Relaxed structures from a DFT study of the aqueous cleavage of the Ge-Si bond of GeH3-SiH3 (a cluster model of SiGe) by water; 3 further explicit waters

They can include metastable forms and fragments. Learned potentials proposed many of the starting structures.

The reactants' complex (1 Ge, 14 H, 4 O and 1 Si atoms, singlet), relaxed in B3LYP-D4 in a continuum of water:
20
pbc="F F F"
Ge -1.849 -1.716 -1.154
Si -1.765 0.674 -1.163
O 2.5 1.408 -0.248
O 1.844 -1.265 -0.13
O 0.737 1.947 1.798
O 0.208 -0.735 2.019
H -3.14 -2.218 -1.833
H -1.82 -2.271 0.285
H -0.643 -2.302 -1.918
H -2.611 1.228 -0.075
H -0.373 1.151 -0.978
H -2.271 1.192 -2.462
H 2.169 1.848 -1.045
H 1.888 1.697 0.475
H 2.102 -0.322 -0.283
H 1.338 -1.522 -0.916
H 0.48 1.003 1.957
H 1.162 2.237 2.619
H -0.698 -1.014 1.818
H 0.741 -1.016 1.233

The products' complex (1 Ge, 14 H, 4 O and 1 Si atoms, singlet), relaxed in B3LYP-D4 in a continuum of water:
20
pbc="F F F"
Ge 2.346 0.039 -1.416
Si -1.723 1.494 -1.045
O 0.784 0.609 2.202
O -0.512 -2.299 -0.093
O 1.772 -0.784 0.106
O -1.582 -0.764 1.919
H 1.118 0.362 -2.282
H 3.307 -0.921 -2.138
H 3.06 1.3 -0.913
H -1.761 0.072 -1.461
H -2.957 1.823 -0.289
H -1.646 2.355 -2.252
H -0.538 1.738 -0.191
H 0.639 1.526 1.921
H -0.991 -2.068 -0.904
H -0.978 -1.799 0.624
H 0.992 -1.373 -0.054
H 1.207 0.168 1.418
H -1.771 -1.244 2.739
H -0.767 -0.234 2.109

An intermediate (1 Ge, 14 H, 4 O and 1 Si atoms, singlet), relaxed in B3LYP-D4 in a continuum of water:
20
pbc="F F F"
Ge 0.93 -2.143 0.606
Si -2.174 0.475 2.041
O -0.444 -1.272 -0.262
O 2.809 0.572 -1.711
O -0.872 2.261 -0.551
O 0.224 0.435 -1.979
H 1.344 -3.23 -0.39
H 0.342 -2.7 1.909
H 2.047 -1.117 0.857
H -2.648 -0.844 2.638
H -3.505 1.213 2.095
H -1.555 1.063 3.301
H -0.947 -0.667 0.362
H 3.024 0.027 -0.936
H -0.183 1.252 -1.51
H 3.3 0.167 -2.445
H -1.232 1.657 0.16
H -1.655 2.683 -0.941
H -0.04 -0.346 -1.328
H 1.236 0.513 -1.918

An intermediate (1 Ge, 14 H, 4 O and 1 Si atoms, singlet), relaxed in B3LYP-D4 in a continuum of water:
20
pbc="F F F"
Ge -0.361 -2.449 -0.472
Si -2.022 1.507 -0.573
O 0.78 -1.582 0.768
O 1.35 2.07 -0.331
O -0.363 0.289 2.054
O 2.662 -0.282 -0.323
H 0.437 -3.704 -0.821
H -1.615 -2.684 0.366
H -0.531 -1.46 -1.624
H -1.807 1.52 -2.082
H -3.07 0.402 -0.531
H -2.966 2.699 -0.486
H 0.299 -0.86 1.336
H 1.442 2.577 -1.154
H 1.594 -1.102 0.337
H 0.379 1.869 -0.268
H -0.809 0.779 1.295
H -1.091 -0.019 2.619
H 2.246 0.624 -0.352
H 3.446 -0.195 0.241
